Relaxed structures from a DFT study of the reaction O-Hf(NEtMe)3* + H2O → O-Hf(NEtMe)2(OH)* + HNEtMe (co-reactant's ligand exchange; following O-H* + Hf(NEtMe)4 → O-Hf(NEtMe)3* + HNEtMe; the grafted Hf is bonded to two O of the surface) on hydroxylated monoclinic HfO2(-111), with 2.3 terminal OH and 2.3 bridging OH per nm²

They can include metastable forms and reference structures, such as a clean host or a free molecule. Learned potentials proposed many of the starting structures, and made any amorphous part.

A slab (C6H28Hf37N2O79), relaxed in r2SCAN+rVV10 with the first 45 atoms held:
152
Lattice="11.8704 0 0 -4.9449 11.0328 0 0 0 30" pbc="T T F"
H 5.751 0.775 6.004
H 0.148 4.439 6
H 6.411 8.122 6.001
O 6.536 0.742 6.556
O 0.933 4.409 6.553
O 7.196 8.091 6.554
H 7.313 2.317 6.789
H 1.708 5.995 6.787
H -3.897 9.674 6.787
O 7.827 3.063 7.194
O 2.221 6.74 7.193
O -3.384 10.418 7.194
O 10.59 0.437 7.717
O 4.985 4.115 7.717
O -0.62 7.793 7.717
O 4.18 0.523 7.891
O -1.425 4.201 7.891
O 4.84 7.878 7.891
O 1.743 1.992 8.309
Hf 9.5 2.307 8.263
O 8.008 5.67 8.308
Hf 3.895 5.984 8.263
O 2.403 9.348 8.307
Hf -1.71 9.662 8.263
Hf 6.26 0.164 8.485
O 8.253 0.694 8.528
Hf 3.756 2.563 8.468
Hf 0.655 3.841 8.484
O 2.648 4.372 8.528
Hf -1.849 6.241 8.467
Hf 6.92 7.519 8.484
O -2.957 8.05 8.527
Hf 4.416 9.918 8.467
Hf 0.508 0.409 8.787
Hf 6.774 4.087 8.787
Hf 1.168 7.764 8.787
O 5.817 2.116 9.188
O 0.213 5.793 9.187
O 6.478 9.47 9.187
O -0.556 2.245 9.378
O 5.71 5.923 9.378
O 0.104 9.6 9.378
O 8.502 3.201 9.728
O 2.897 6.879 9.728
O -2.708 10.556 9.728
O 3.698 2.762 10.43
O -1.911 6.453 10.437
O 4.363 10.118 10.433
O 6.608 0.147 10.789
O 1.007 3.823 10.785
O 7.286 7.505 10.802
O 0.208 0.291 10.942
O 6.475 3.981 10.938
O 0.863 7.662 10.947
Hf 5.493 1.974 11.289
Hf -0.125 5.664 11.308
Hf 6.157 9.329 11.294
Hf -0.269 2.275 11.531
Hf 6.001 5.961 11.543
O 4.22 0.415 11.618
O -1.385 4.083 11.602
O 4.888 7.77 11.61
Hf 0.386 9.64 11.6
O 9.623 1.676 11.666
Hf 8.511 3.488 11.747
O 4.023 5.365 11.667
Hf 2.902 7.178 11.744
O -1.586 9.032 11.701
Hf -2.686 10.843 11.755
Hf 8.358 0.119 11.975
Hf 2.756 3.808 11.964
Hf -2.824 7.452 12.021
O 1.777 1.787 12.345
O 2.432 9.159 12.348
O 8.04 5.467 12.369
O 7.225 1.945 12.503
O 1.632 5.637 12.493
O -3.968 9.303 12.533
O 4.561 3.017 12.832
O 5.21 10.352 12.843
O -1.07 6.638 12.865
O -0.282 2.531 13.558
O 5.988 6.217 13.578
O 0.369 9.916 13.628
O 8.799 3.483 13.895
O 3.22 7.197 13.9
O 2.422 3.688 14.046
O -2.392 10.885 13.973
O 3.099 11.031 14.076
O -3.161 7.327 14.152
Hf 1.469 1.693 14.472
Hf 7.743 5.34 14.499
Hf 2.107 9.041 14.481
O 5.599 1.428 14.809
Hf 7.593 1.926 14.804
Hf 4.499 3.258 14.781
O -0.001 5.039 14.771
Hf 1.987 5.609 14.787
O 6.259 8.75 14.754
Hf -3.648 9.308 14.768
Hf 5.14 10.565 14.801
Hf -1.091 6.815 14.909
O 0.918 7.434 14.934
O 0.228 0.108 14.978
Hf -1.27 3.429 15.031
O 6.517 3.784 15.005
Hf 4.993 7.154 15.024
Hf -0.606 10.924 15.209
O 9.669 1.559 15.429
O 4.057 5.263 15.417
O -1.518 8.92 15.43
O 3.252 1.76 15.5
O 9.502 5.221 15.564
O 3.927 9.015 15.559
O 0.43 2.697 16.096
O 6.68 6.387 16.113
O 1.181 10.064 16.069
H 0.947 3.461 16.469
H 7.186 7.107 16.532
H 1.7 10.79 16.498
O 1.714 5.004 16.729
O 7.351 1.361 16.759
O -3.766 8.906 16.786
O -0.979 7.05 17.105
H 8.18 1.327 17.243
H 2.532 4.945 17.23
H 1.978 0.831 17.361
Hf -2.018 8.785 17.537
N -1.162 10.786 17.534
H -0.943 6.266 17.659
H 3.951 2.469 17.764
C 2.769 0.683 18.096
H 0.497 9.704 18.324
H 5.621 0.409 18.434
C 3.317 2.035 18.538
C -0.054 10.631 18.511
H 2.487 2.72 18.726
H 2.296 0.209 18.973
H 3.906 1.958 19.452
N -2.293 8.357 19.53
H 7.541 8.764 19.47
H -0.45 10.601 19.532
H -0.345 7.613 19.795
C -3.583 8.446 20.205
C -1.258 7.789 20.372
H 7.98 7.445 20.551
H -1.571 6.822 20.797
H -3.297 10.408 21.085
H -0.982 8.439 21.213
C -3.61 9.407 21.391
H 7.251 9.475 21.801
H -2.95 9.077 22.194

A slab (C6H28Hf37N2O79), relaxed in r2SCAN+rVV10 with the first 45 atoms held:
152
Lattice="11.8704 0 0 -4.9449 11.0328 0 0 0 30" pbc="T T F"
H 5.751 0.775 6.004
H 0.148 4.439 6
H 6.411 8.122 6.001
O 6.536 0.742 6.556
O 0.933 4.409 6.553
O 7.196 8.091 6.554
H 7.313 2.317 6.789
H 1.708 5.995 6.787
H -3.897 9.674 6.787
O 7.827 3.063 7.194
O 2.221 6.74 7.193
O -3.384 10.418 7.194
O 10.59 0.437 7.717
O 4.985 4.115 7.717
O -0.62 7.793 7.717
O 4.18 0.523 7.891
O -1.425 4.201 7.891
O 4.84 7.878 7.891
O 1.743 1.992 8.309
Hf 9.5 2.307 8.263
O 8.008 5.67 8.308
Hf 3.895 5.984 8.263
O 2.403 9.348 8.307
Hf -1.71 9.662 8.263
Hf 6.26 0.164 8.485
O 8.253 0.694 8.528
Hf 3.756 2.563 8.468
Hf 0.655 3.841 8.484
O 2.648 4.372 8.528
Hf -1.849 6.241 8.467
Hf 6.92 7.519 8.484
O -2.957 8.05 8.527
Hf 4.416 9.918 8.467
Hf 0.508 0.409 8.787
Hf 6.774 4.087 8.787
Hf 1.168 7.764 8.787
O 5.817 2.116 9.188
O 0.213 5.793 9.187
O 6.478 9.47 9.187
O -0.556 2.245 9.378
O 5.71 5.923 9.378
O 0.104 9.6 9.378
O 8.502 3.201 9.728
O 2.897 6.879 9.728
O -2.708 10.556 9.728
O 3.694 2.756 10.43
O -1.909 6.451 10.441
O 4.365 10.119 10.433
O 6.607 0.145 10.786
O 1.004 3.825 10.789
O 7.287 7.509 10.806
O 0.209 0.292 10.94
O 6.471 3.98 10.936
O 0.863 7.66 10.946
Hf 5.492 1.975 11.289
Hf -0.13 5.667 11.32
Hf 6.158 9.33 11.294
Hf -0.268 2.275 11.537
Hf 6 5.962 11.537
O 4.223 0.414 11.628
O -1.385 4.082 11.611
O 4.885 7.772 11.608
Hf 0.389 9.634 11.587
O 9.625 1.675 11.665
Hf 8.511 3.485 11.747
O 4.018 5.365 11.663
Hf 2.902 7.177 11.743
O -1.586 9.034 11.696
Hf -2.687 10.848 11.752
Hf 8.358 0.117 11.974
Hf 2.754 3.806 11.964
Hf -2.814 7.45 12.027
O 2.434 9.158 12.347
O 1.772 1.787 12.353
O 8.035 5.465 12.361
O 7.226 1.942 12.496
O 1.628 5.637 12.504
O -3.965 9.309 12.535
O 4.555 3.02 12.828
O 5.211 10.359 12.842
O -1.065 6.639 12.89
O -0.279 2.534 13.569
O 5.977 6.216 13.568
O 0.367 9.882 13.617
O 8.793 3.477 13.896
O 3.205 7.201 13.902
O 2.418 3.683 14.045
O -2.391 10.894 13.97
O -3.175 7.329 14.141
O 3.094 11.026 14.075
Hf 1.471 1.696 14.495
Hf 7.727 5.341 14.484
Hf 2.111 9.038 14.486
O 6.251 8.75 14.729
O 5.589 1.425 14.762
Hf 7.587 1.925 14.8
Hf 4.494 3.262 14.78
O -0.001 5.041 14.811
Hf 1.981 5.606 14.784
Hf -3.657 9.297 14.753
Hf 5.138 10.568 14.801
O 0.231 0.099 14.992
Hf -1.273 3.432 15.036
O 6.509 3.781 15.003
Hf -1.109 6.822 14.967
Hf 4.991 7.154 15.019
O 0.921 7.431 15.004
Hf -0.603 10.919 15.143
O 9.662 1.558 15.428
O 4.06 5.266 15.405
O -1.519 8.907 15.433
O 3.252 1.783 15.549
O 9.484 5.238 15.527
O 3.928 9.015 15.563
O 0.419 2.687 16.103
O 6.673 6.389 16.101
O 1.175 10.077 16.063
H 0.945 3.441 16.482
H 7.188 7.127 16.489
H 1.664 10.811 16.513
O 7.32 1.377 16.748
O 1.768 4.953 16.724
O -3.801 8.769 16.75
H 2.611 4.87 17.179
O -1.249 10.756 17.213
H 8.132 1.344 17.261
N -1.045 6.968 17.38
H 0.477 8.467 17.35
H 3.382 0.537 17.618
Hf -2.078 8.865 17.55
H -0.731 4.928 17.784
H -2.411 5.464 17.827
H 1.053 6.864 17.751
C 0.216 7.552 17.899
C -1.399 5.737 18.121
H 0.151 7.785 18.971
H 7.504 8.234 19.408
N -2.488 9.131 19.54
H -4.782 10.677 19.488
C -1.322 5.815 19.641
H -0.297 5.902 20.005
H -1.897 6.662 20.023
H -0.585 9.867 20.044
H -1.74 4.899 20.062
C -3.803 8.858 20.111
C 7.25 10.111 20.408
C -1.544 9.635 20.518
H 6.276 9.848 20.826
H -3.689 8.263 21.032
H -1.888 10.556 21.006
H -4.117 10.762 21.125
H -1.352 8.897 21.312

A slab (C6H28Hf37N2O79), relaxed in r2SCAN+rVV10 with the first 45 atoms held:
152
Lattice="11.8704 0 0 -4.9449 11.0328 0 0 0 30" pbc="T T F"
H 5.751 0.775 6.004
H 0.148 4.439 6
H 6.411 8.122 6.001
O 6.536 0.742 6.556
O 0.933 4.409 6.553
O 7.196 8.091 6.554
H 7.313 2.317 6.789
H 1.708 5.995 6.787
H -3.897 9.674 6.787
O 7.827 3.063 7.194
O 2.221 6.74 7.193
O -3.384 10.418 7.194
O 10.59 0.437 7.717
O 4.985 4.115 7.717
O -0.62 7.793 7.717
O 4.18 0.523 7.891
O -1.425 4.201 7.891
O 4.84 7.878 7.891
O 1.743 1.992 8.309
Hf 9.5 2.307 8.263
O 8.008 5.67 8.308
Hf 3.895 5.984 8.263
O 2.403 9.348 8.307
Hf -1.71 9.662 8.263
Hf 6.26 0.164 8.485
O 8.253 0.694 8.528
Hf 3.756 2.563 8.468
Hf 0.655 3.841 8.484
O 2.648 4.372 8.528
Hf -1.849 6.241 8.467
Hf 6.92 7.519 8.484
O -2.957 8.05 8.527
Hf 4.416 9.918 8.467
Hf 0.508 0.409 8.787
Hf 6.774 4.087 8.787
Hf 1.168 7.764 8.787
O 5.817 2.116 9.188
O 0.213 5.793 9.187
O 6.478 9.47 9.187
O -0.556 2.245 9.378
O 5.71 5.923 9.378
O 0.104 9.6 9.378
O 8.502 3.201 9.728
O 2.897 6.879 9.728
O -2.708 10.556 9.728
O 3.696 2.755 10.43
O -1.909 6.453 10.44
O 4.362 10.118 10.432
O 6.607 0.144 10.789
O 1.006 3.824 10.788
O 7.286 7.506 10.803
O 0.207 0.292 10.94
O 6.474 3.981 10.936
O 0.865 7.663 10.948
Hf 5.494 1.971 11.286
Hf -0.129 5.668 11.316
Hf 6.159 9.329 11.293
Hf -0.269 2.274 11.531
Hf 6 5.963 11.537
O 4.223 0.413 11.63
O -1.385 4.083 11.603
O 4.885 7.772 11.605
Hf 0.386 9.639 11.605
O 9.624 1.676 11.664
Hf 8.511 3.488 11.747
O 4.019 5.365 11.663
Hf 2.901 7.18 11.742
O -1.584 9.031 11.697
Hf -2.687 10.839 11.755
Hf 8.359 0.119 11.973
Hf 2.756 3.807 11.959
Hf -2.817 7.453 12.026
O 1.776 1.779 12.348
O 8.038 5.469 12.364
O 2.429 9.161 12.353
O 7.225 1.944 12.5
O 1.63 5.638 12.5
O -3.967 9.305 12.528
O 4.565 3.019 12.823
O 5.209 10.357 12.84
O -1.062 6.64 12.884
O -0.28 2.538 13.559
O 5.982 6.224 13.568
O 0.357 9.894 13.641
O 8.799 3.48 13.893
O 3.21 7.201 13.899
O 2.422 3.683 14.035
O -2.389 10.869 13.987
O -3.159 7.341 14.144
O 3.096 11.03 14.075
Hf 1.468 1.687 14.472
Hf 7.73 5.346 14.484
Hf 2.104 9.043 14.483
O 6.25 8.752 14.733
O 5.599 1.424 14.804
Hf 7.596 1.928 14.798
Hf 4.504 3.256 14.769
O 0.005 5.042 14.803
Hf 1.992 5.602 14.773
Hf -3.656 9.295 14.777
Hf 5.137 10.566 14.799
O 0.225 0.102 14.983
Hf -1.267 3.434 15.031
O 6.517 3.784 14.998
Hf -1.098 6.818 14.954
Hf 4.99 7.157 15.02
O 0.926 7.431 14.991
Hf -0.613 10.928 15.222
O 9.669 1.562 15.425
O 4.066 5.262 15.398
O 3.255 1.764 15.49
O 9.489 5.244 15.518
O -1.509 8.913 15.495
O 3.924 9.016 15.562
O 0.431 2.683 16.089
O 6.678 6.394 16.101
O 1.192 10.091 16.077
H 0.96 3.442 16.458
H 7.184 7.129 16.504
H 1.709 10.83 16.49
O 1.778 4.931 16.709
O 7.355 1.37 16.753
O -3.786 8.809 16.759
H 1.823 0.621 17.198
H 8.183 1.331 17.24
H 2.621 4.834 17.162
N -0.976 6.91 17.345
H 0.545 8.388 17.28
N -1.205 10.808 17.534
H -0.751 4.833 17.599
Hf -2.046 8.777 17.578
H 3.496 2.524 17.746
H 1.117 6.798 17.728
H -2.376 5.457 17.88
C 0.284 7.494 17.857
C 2.566 0.58 17.997
C -1.32 5.658 18.059
H 0.654 10.209 18.364
H 5.305 0.901 18.465
C 2.875 1.996 18.47
C -0.119 10.954 18.531
H 1.939 2.546 18.576
H 2.082 0.056 18.837
H 0.215 7.757 18.921
H 3.384 2.001 19.433
O -2.386 8.686 19.489
H -0.512 10.819 19.546
C -1.041 5.623 19.555
H 0.027 5.638 19.774
H -1.445 4.694 19.96
H -1.516 6.458 20.071
H -2.709 8.674 20.385
